Relaxed structures from a DFT study of P on Ta's site in TaN (P-6m2)

They can include metastable forms and reference structures, such as a clean host or a free molecule. Learned potentials proposed many of the starting structures, and made any amorphous part.

A periodic cell (N48PTa47, net moment 0.3 μB), relaxed in r2SCAN:
96
Lattice="0 -10.1722 0 -8.8094 5.0861 0 0 0 -11.5388" pbc="T T T"
N -2.941 -8.47 -10.107
N -0.004 -8.464 -10.103
N -7.341 -5.903 -10.062
N -4.411 -5.932 -10.104
N -1.473 -5.933 -10.104
N -5.869 -3.378 -10.103
N -2.931 -3.384 -10.107
N -7.341 -0.839 -10.104
N -4.4 -0.847 -10.104
N -1.462 -0.846 -10.104
N -0.088 -3.445 -9.993
N -5.785 1.642 -9.993
Ta 0 -10.17 -8.65
Ta -1.47 -7.63 -8.655
Ta -5.873 -5.084 -8.65
Ta -2.943 -5.09 -8.654
Ta -7.341 -2.544 -8.654
Ta -4.403 -2.544 -8.655
Ta -2.93 -0.004 -8.654
Ta -7.341 2.514 -8.687
Ta -0.014 -5.091 -8.648
Ta -1.474 -2.557 -8.648
Ta -5.859 -0.005 -8.648
Ta -4.399 2.529 -8.648
N 0 -8.48 -7.212
N -4.407 -5.936 -7.209
N -1.472 -5.939 -7.209
N -5.873 -3.394 -7.212
N -2.939 -3.395 -7.209
N -0.001 -3.399 -7.211
N -7.341 -0.856 -7.207
N -4.401 -0.853 -7.209
N -1.465 -0.85 -7.209
N -5.872 1.687 -7.211
N -2.934 1.691 -7.209
N -7.341 4.227 -7.219
Ta -1.469 -7.634 -5.769
Ta -5.874 -5.093 -5.769
Ta -2.939 -5.09 -5.769
Ta 0 -5.094 -5.769
Ta -7.341 -2.548 -5.769
Ta -4.404 -2.548 -5.769
Ta -1.468 -2.547 -5.769
Ta -5.873 -0.008 -5.769
Ta -2.934 -0.004 -5.769
Ta -7.341 2.536 -5.769
Ta -4.405 2.539 -5.769
Ta -8.808 5.079 -5.769
N 0 -8.48 -4.327
N -4.407 -5.936 -4.33
N -1.472 -5.939 -4.329
N -5.873 -3.394 -4.327
N -2.939 -3.395 -4.33
N -0.001 -3.399 -4.328
N -7.341 -0.856 -4.332
N -4.401 -0.853 -4.329
N -1.465 -0.85 -4.33
N -5.872 1.687 -4.328
N -2.934 1.691 -4.33
N -7.341 4.227 -4.32
Ta 0 -10.17 -2.889
Ta -1.47 -7.63 -2.884
Ta -5.873 -5.084 -2.889
Ta -2.943 -5.09 -2.885
Ta -0.014 -5.091 -2.891
Ta -1.474 -2.557 -2.891
Ta -7.341 -2.544 -2.885
Ta -4.403 -2.544 -2.884
Ta -5.859 -0.005 -2.891
Ta -2.93 -0.004 -2.885
Ta -7.341 2.514 -2.852
Ta -4.399 2.529 -2.891
N -7.341 -5.903 -1.477
N -0.088 -3.445 -1.546
N -5.785 1.642 -1.546
N -2.941 -8.47 -1.431
N -0.004 -8.464 -1.435
N -4.411 -5.932 -1.434
N -1.473 -5.933 -1.435
N -5.869 -3.378 -1.435
N -2.931 -3.384 -1.431
N -7.341 -0.839 -1.435
N -4.4 -0.847 -1.435
N -1.462 -0.846 -1.434
Ta -0.02 -10.128 0
Ta -1.479 -7.61 0
Ta -2.935 -5.081 0
Ta -5.853 -5.042 0
Ta -7.341 -2.519 0
Ta -4.394 -2.524 0
Ta -1.413 -2.544 0
Ta -8.802 0.049 0
Ta -5.881 0.049 0
Ta -2.938 0.005 0
Ta -4.46 2.542 0
P -7.341 3.023 0
